Relaxed crystal structures

MnGaSi (P4/mmm), relaxed in r2SCAN:
{"group": "P4/mmm", "cell": {"a": 2.692, "c": 11.511}, "sites": [["Mn", "2g", 0, 0, 0.2343], ["Si", "2h", 0.5, 0.5, 0.1012], ["Ga", "2h", 0.5, 0.5, 0.3918]]}

MnGaSi (Imma), relaxed in r2SCAN:
{"group": "Imma", "cell": {"a": 5.22, "b": 5.795, "c": 5.978}, "sites": [["Mn", "4c", 0.25, 0.25, 0.25], ["Ga", "4a", 0, 0, 0], ["Si", "4b", 0, 0, 0.5]]}

MnGaSi (I4/mmm), relaxed in r2SCAN:
{"group": "I4/mmm", "cell": {"a": 3.829, "c": 11.539}, "sites": [["Mn", "4c", 0, 0.5, 0], ["Ga", "4e", 0, 0, 0.1534], ["Si", "4e", 0, 0, 0.3626]]}

MnGaSi (P4mm), relaxed in r2SCAN:
{"group": "P4mm", "cell": {"a": 2.696, "c": 5.775}, "sites": [["Mn", "1a", 0, 0, 0], ["Ga", "1b", 0.5, 0.5, 0.3073], ["Si", "1b", 0.5, 0.5, 0.7255]]}

MnGaSi (Cmmm), relaxed in r2SCAN:
{"group": "Cmmm", "cell": {"a": 2.634, "b": 22.222, "c": 2.925}, "sites": [["Mn", "4i", 0, 0.1177, 0], ["Ga", "4j", 0, 0.303, 0.5], ["Si", "4j", 0, 0.4472, 0.5]]}

MnGaSi (Pmma), relaxed in r2SCAN:
{"group": "Pmma", "cell": {"a": 5.393, "b": 2.696, "c": 5.766}, "sites": [["Mn", "2a", 0, 0, 0], ["Ga", "2f", 0.25, 0.5, 0.3105], ["Si", "2f", 0.25, 0.5, 0.7293]]}

MnGaSi (Fdd2), no spin, relaxed in r2SCAN:
{"group": "Fdd2", "cell": {"a": 4.475, "b": 8.337, "c": 7.785}, "sites": [["Mn", "8a", 0, 0, 0], ["Ga", "8a", 0, 0, 0.3364], ["Si", "8a", 0, 0, 0.6778]]}

MnGaSi (P4/mmm), relaxed in r2SCAN:
{"group": "P4/mmm", "cell": {"a": 2.937, "c": 18.951}, "sites": [["Mn", "1a", 0, 0, 0], ["Mn", "1d", 0.5, 0.5, 0.5], ["Mn", "2g", 0, 0, 0.3094], ["Ga", "2h", 0.5, 0.5, 0.0888], ["Ga", "2h", 0.5, 0.5, 0.2205], ["Si", "2g", 0, 0, 0.4338], ["Si", "2h", 0.5, 0.5, 0.3599]]}

MnGaSi (P4/mmm), no spin, relaxed in r2SCAN:
{"group": "P4/mmm", "cell": {"a": 2.926, "c": 18.609}, "sites": [["Mn", "1a", 0, 0, 0], ["Mn", "1d", 0.5, 0.5, 0.5], ["Mn", "2g", 0, 0, 0.3056], ["Ga", "2h", 0.5, 0.5, 0.0788], ["Ga", "2h", 0.5, 0.5, 0.2142], ["Si", "2g", 0, 0, 0.4325], ["Si", "2h", 0.5, 0.5, 0.3567]]}
